Relaxed structures: Fm-3m BaF2(111) on Pnma YCuS2(101)

7 cells of BaF2(111) on 2 of YCuS2(101), with [1-21] along [010]; the film is strained by +4.3% and −3.0% in the plane and −0.3% along its normal. The learned potential PET-MAD placed the film on the substrate, for up to three pairs of terminations. DFT then relaxed up to 6 Å on each side of the interface, with the rest of the substrate held and the rest of the film rigid, and the same atoms of each slab alone.

The interface (42 Ba, 32 Cu, 84 F, 64 S and 32 Y atoms), relaxed in r2SCAN+rVV10:
254
Lattice="-7.8602 0 0 -3.9301 -14.775 0 0 0 56" pbc="T T F"
S -4.918 -1.232 6.57
S -0.988 -1.232 6.57
Cu -8.851 -13.892 7.212
Cu -4.921 -13.892 7.212
S -8.845 -6.756 7.513
S -4.915 -6.756 7.513
Cu -6.882 -5.595 7.609
Cu -2.952 -5.595 7.609
S -10.814 -13.029 8.027
S -6.884 -13.029 8.027
Y -6.883 -1.102 8.265
Y -2.953 -1.102 8.265
Y -6.879 -8.403 8.619
Y -2.949 -8.403 8.619
S -6.878 -3.786 8.904
S -2.948 -3.786 8.904
S -8.843 -9.974 9.37
S -4.913 -9.974 9.37
Y -8.849 -12.702 9.958
Y -4.918 -12.702 9.958
Y -8.843 -5.178 9.988
Y -4.913 -5.178 9.988
S -4.915 -0.648 10.358
S -0.985 -0.648 10.358
S -6.878 -7.02 10.86
S -2.948 -7.02 10.86
Cu -8.839 -8.466 11.094
Cu -4.909 -8.466 11.094
Cu -10.809 -14.749 11.537
Cu -6.878 -14.749 11.537
S -10.814 -12.45 11.741
S -6.884 -12.45 11.741
S -8.843 -3.985 12.345
S -4.913 -3.985 12.345
Cu -4.913 -1.705 12.46
Cu -0.983 -1.705 12.46
Cu -6.878 -7.972 12.981
Cu -2.948 -7.972 12.981
S -8.843 -9.337 13.233
S -4.913 -9.337 13.233
S -6.878 -1.018 13.666
S -2.948 -1.018 13.666
Y -10.808 -11.137 14.069
Y -6.878 -11.137 14.069
Y -6.878 -3.773 14.12
Y -2.948 -3.773 14.12
S -6.878 -6.415 14.651
S -2.948 -6.415 14.651
S -8.843 -12.63 15.05
S -4.913 -12.63 15.05
Y -8.843 -7.908 15.632
Y -4.913 -7.908 15.632
Y -4.913 -0.497 15.581
Y -0.983 -0.497 15.581
S -4.913 -3.252 16.034
S -0.983 -3.252 16.034
S -6.878 -9.708 16.468
S -2.948 -9.708 16.468
Cu -8.843 -11.073 16.719
Cu -4.913 -11.073 16.719
Cu -6.878 -2.565 17.241
Cu -2.948 -2.565 17.241
S -6.878 -0.285 17.355
S -2.948 -0.285 17.355
S -8.843 -6.612 17.994
S -4.913 -6.612 17.994
Cu -8.843 -4.332 18.109
Cu -4.913 -4.332 18.109
Cu -6.878 -10.598 18.63
Cu -2.948 -10.598 18.63
S -8.843 -11.964 18.882
S -4.913 -11.964 18.882
S -6.878 -3.644 19.315
S -2.948 -3.644 19.315
Y -10.808 -13.763 19.717
Y -6.878 -13.763 19.717
Y -6.878 -6.399 19.768
Y -2.948 -6.399 19.768
S -6.878 -9.041 20.299
S -2.948 -9.041 20.299
S -4.913 -0.482 20.698
S -0.983 -0.482 20.698
Y -4.913 -3.123 21.229
Y -0.983 -3.123 21.229
Y -8.843 -10.534 21.28
Y -4.913 -10.534 21.28
S -8.843 -5.878 21.683
S -4.913 -5.878 21.683
S -10.808 -12.334 22.116
S -6.878 -12.334 22.116
Cu -8.843 -13.699 22.368
Cu -4.913 -13.699 22.368
Cu -6.878 -5.191 22.889
Cu -2.948 -5.191 22.889
S -6.878 -2.911 23.004
S -2.948 -2.911 23.004
S -8.985 -9.238 23.633
S -5.078 -9.24 23.636
Cu -8.99 -6.954 23.76
Cu -5.052 -6.957 23.759
Cu -10.642 -13.166 24.344
Cu -6.725 -13.181 24.303
S -4.739 -14.518 24.546
S -8.697 -14.52 24.562
S -7.037 -6.273 24.926
S -3.106 -6.285 24.935
Y -2.78 -1.566 25.306
Y -3.104 -9.056 25.372
Y -7.044 -9.008 25.428
Y -6.71 -1.576 25.353
S -6.687 -11.639 26.016
S -10.596 -11.644 26.096
S -0.841 -3.099 26.209
S -4.742 -3.058 26.396
Y -9.044 -5.697 26.846
Y -5.117 -5.697 26.823
Y -8.597 -13.157 27.037
Y -4.72 -13.147 27.013
S -9.006 -8.512 27.36
S -5.172 -8.532 27.382
S -2.681 -0.211 27.691
Cu -0.734 -1.47 27.785
Cu -4.639 -1.361 27.881
S -6.645 -0.186 27.916
Cu -3.177 -7.813 28.005
Cu -7.102 -7.571 28.223
S -7.084 -5.3 28.507
S -3.186 -5.687 28.721
F -8.292 -12.572 29.125
F -4.869 -12.556 29.084
F -8.48 -2.47 29.542
F -3.967 -1.712 30.029
F -3.425 -9.909 30.103
F -7.339 -8.07 30.308
Ba -5.999 -10.191 30.67
Ba -6.526 -14.322 30.808
Ba -10.328 -12.107 30.783
Ba -6.425 -1.714 30.89
Ba -9.905 -7.876 31.046
Ba -2.377 -3.699 31.001
Ba -5.841 -6.043 31.173
F -9.022 -14.267 31.647
F -8.647 -10.32 31.634
F -4.942 -12.372 31.768
F -4.75 -8.275 31.788
F -8.432 -5.601 31.756
F -5.064 -3.642 31.764
F -1.055 -1.339 31.866
F -3.391 -5.878 32.147
F -10.224 -12.181 33.439
F -6.205 -10.135 33.411
F -6.408 -14.252 33.472
F -6.286 -1.622 33.511
F -2.174 -8.07 33.593
F -2.291 -3.616 33.594
F -6.237 -5.9 33.706
Ba -8.877 -14.302 34.409
Ba -4.917 -12.191 34.41
Ba -8.746 -10.122 34.39
Ba -4.826 -7.989 34.415
Ba -8.866 -5.824 34.39
Ba -4.881 -3.776 34.425
Ba -0.989 -1.586 34.464
F -11.406 -14.303 35.306
F -7.475 -12.193 35.306
F -3.545 -10.082 35.306
F -7.475 -7.971 35.306
F -3.545 -5.861 35.306
F -7.475 -3.75 35.306
F -3.545 -1.639 35.306
F -8.847 -14.302 37.087
F -4.917 -12.192 37.087
F -8.847 -10.081 37.087
F -4.917 -7.97 37.087
F -8.847 -5.86 37.087
F -4.917 -3.749 37.087
F -0.987 -1.638 37.087
Ba -11.436 -14.303 37.968
Ba -7.506 -12.192 37.968
Ba -3.576 -10.081 37.968
Ba -7.506 -7.971 37.968
Ba -3.576 -5.86 37.968
Ba -7.506 -3.749 37.968
Ba -3.576 -1.639 37.968
F -6.165 -14.303 38.848
F -10.095 -12.193 38.848
F -6.165 -10.082 38.848
F -2.235 -7.971 38.848
F -6.165 -5.861 38.848
F -2.235 -3.75 38.848
F -6.165 -1.639 38.848
F -11.467 -14.302 40.628
F -7.537 -12.192 40.628
F -3.607 -10.081 40.628
F -7.537 -7.97 40.628
F -3.607 -5.86 40.628
F -7.537 -3.749 40.628
F -3.607 -1.638 40.628
Ba -6.196 -14.303 41.509
Ba -10.126 -12.192 41.509
Ba -6.196 -10.081 41.509
Ba -2.266 -7.971 41.509
Ba -6.196 -5.86 41.509
Ba -2.266 -3.749 41.509
Ba -6.196 -1.639 41.509
F -8.786 -14.303 42.389
F -4.855 -12.193 42.389
F -8.786 -10.082 42.389
F -4.855 -7.971 42.389
F -8.786 -5.861 42.389
F -4.855 -3.75 42.389
F -0.925 -1.639 42.389
F -6.227 -14.302 44.17
F -10.157 -12.192 44.17
F -6.227 -10.081 44.17
F -2.297 -7.97 44.17
F -6.227 -5.86 44.17
F -2.297 -3.749 44.17
F -6.227 -1.638 44.17
Ba -8.81 -14.303 45.063
Ba -4.88 -12.193 45.063
Ba -8.81 -10.082 45.063
Ba -4.88 -7.971 45.063
Ba -8.81 -5.86 45.063
Ba -4.88 -3.75 45.063
Ba -0.95 -1.639 45.063
F -11.386 -14.301 45.966
F -7.456 -12.191 45.966
F -3.526 -10.08 45.966
F -7.456 -7.969 45.966
F -3.526 -5.858 45.966
F -7.456 -3.748 45.966
F -3.526 -1.637 45.966
F -8.833 -14.303 47.698
F -4.903 -12.193 47.698
F -8.833 -10.082 47.698
F -4.903 -7.971 47.698
F -8.833 -5.861 47.698
F -4.903 -3.75 47.698
F -0.973 -1.639 47.698
Ba -11.423 -14.304 48.599
Ba -7.493 -12.193 48.599
Ba -3.562 -10.083 48.599
Ba -7.493 -7.972 48.599
Ba -3.562 -5.861 48.599
Ba -7.493 -3.75 48.599
Ba -3.562 -1.64 48.599
F -6.162 -14.301 49.412
F -10.092 -12.19 49.412
F -6.162 -10.079 49.412
F -2.232 -7.969 49.412
F -6.162 -5.858 49.412
F -2.232 -3.747 49.412
F -6.162 -1.637 49.412

The strained slab of Fm-3m BaF2(111) alone (42 Ba and 84 F atoms), relaxed in r2SCAN+rVV10:
126
Lattice="-7.8602 0 0 -3.9301 -14.775 0 0 0 33.6" pbc="T T F"
F -11.466 -14.247 7.128
F -7.535 -12.136 7.128
F -3.606 -10.025 7.126
F -7.537 -7.914 7.126
F -3.603 -5.803 7.125
F -7.534 -3.694 7.127
F -3.608 -1.582 7.129
Ba -6.213 -14.246 7.942
Ba -10.145 -12.135 7.941
Ba -6.215 -10.025 7.941
Ba -2.283 -7.913 7.941
Ba -6.213 -5.803 7.94
Ba -2.283 -3.692 7.94
Ba -6.211 -1.582 7.943
F -8.796 -14.245 8.843
F -4.866 -12.135 8.841
F -8.796 -10.025 8.841
F -4.865 -7.912 8.841
F -8.794 -5.803 8.84
F -4.866 -3.692 8.839
F -0.935 -1.581 8.842
F -6.239 -14.241 10.575
F -10.171 -12.13 10.573
F -6.241 -10.019 10.573
F -2.309 -7.909 10.574
F -6.239 -5.798 10.574
F -2.31 -3.687 10.574
F -6.238 -1.577 10.576
Ba -8.822 -14.24 11.479
Ba -4.893 -12.131 11.478
Ba -8.824 -10.019 11.478
Ba -4.893 -7.909 11.478
Ba -8.822 -5.797 11.478
Ba -4.891 -3.688 11.479
Ba -0.961 -1.577 11.478
F -11.399 -14.24 12.37
F -7.468 -12.129 12.37
F -3.538 -10.018 12.37
F -7.468 -7.908 12.37
F -3.538 -5.797 12.37
F -7.468 -3.686 12.37
F -3.538 -1.576 12.37
F -8.84 -14.239 14.15
F -4.91 -12.128 14.15
F -8.84 -10.018 14.15
F -4.91 -7.907 14.15
F -8.84 -5.796 14.15
F -4.91 -3.686 14.15
F -0.98 -1.575 14.15
Ba -11.429 -14.239 15.031
Ba -7.499 -12.129 15.031
Ba -3.569 -10.018 15.031
Ba -7.499 -7.907 15.031
Ba -3.569 -5.797 15.031
Ba -7.499 -3.686 15.031
Ba -3.569 -1.575 15.031
F -6.158 -14.24 15.911
F -10.088 -12.129 15.911
F -6.158 -10.018 15.911
F -2.228 -7.908 15.911
F -6.158 -5.797 15.911
F -2.228 -3.686 15.911
F -6.158 -1.576 15.911
F -11.46 -14.239 17.692
F -7.53 -12.128 17.692
F -3.6 -10.018 17.692
F -7.53 -7.907 17.692
F -3.6 -5.796 17.692
F -7.53 -3.686 17.692
F -3.6 -1.575 17.692
Ba -6.189 -14.239 18.573
Ba -10.119 -12.129 18.573
Ba -6.189 -10.018 18.573
Ba -2.259 -7.907 18.573
Ba -6.189 -5.797 18.573
Ba -2.259 -3.686 18.573
Ba -6.189 -1.575 18.573
F -8.778 -14.24 19.453
F -4.848 -12.129 19.453
F -8.778 -10.018 19.453
F -4.848 -7.908 19.453
F -8.778 -5.797 19.453
F -4.848 -3.686 19.453
F -0.918 -1.576 19.453
F -6.22 -14.239 21.233
F -10.15 -12.128 21.233
F -6.22 -10.018 21.233
F -2.29 -7.907 21.233
F -6.22 -5.796 21.233
F -2.29 -3.686 21.233
F -6.22 -1.575 21.233
Ba -8.803 -14.24 22.126
Ba -4.873 -12.129 22.126
Ba -8.803 -10.018 22.126
Ba -4.873 -7.908 22.126
Ba -8.803 -5.797 22.126
Ba -4.873 -3.686 22.126
Ba -0.943 -1.575 22.126
F -11.379 -14.238 23.029
F -7.449 -12.127 23.029
F -3.519 -10.017 23.029
F -7.449 -7.906 23.029
F -3.519 -5.795 23.029
F -7.449 -3.684 23.029
F -3.519 -1.574 23.029
F -8.826 -14.24 24.761
F -4.896 -12.129 24.761
F -8.826 -10.019 24.761
F -4.896 -7.908 24.761
F -8.826 -5.797 24.761
F -4.896 -3.687 24.761
F -0.966 -1.576 24.761
Ba -11.416 -14.241 25.663
Ba -7.486 -12.13 25.663
Ba -3.556 -10.019 25.663
Ba -7.486 -7.908 25.663
Ba -3.555 -5.798 25.663
Ba -7.486 -3.687 25.663
Ba -3.555 -1.576 25.663
F -6.155 -14.237 26.475
F -10.085 -12.127 26.475
F -6.155 -10.016 26.475
F -2.225 -7.905 26.475
F -6.155 -5.795 26.475
F -2.225 -3.684 26.475
F -6.155 -1.573 26.475
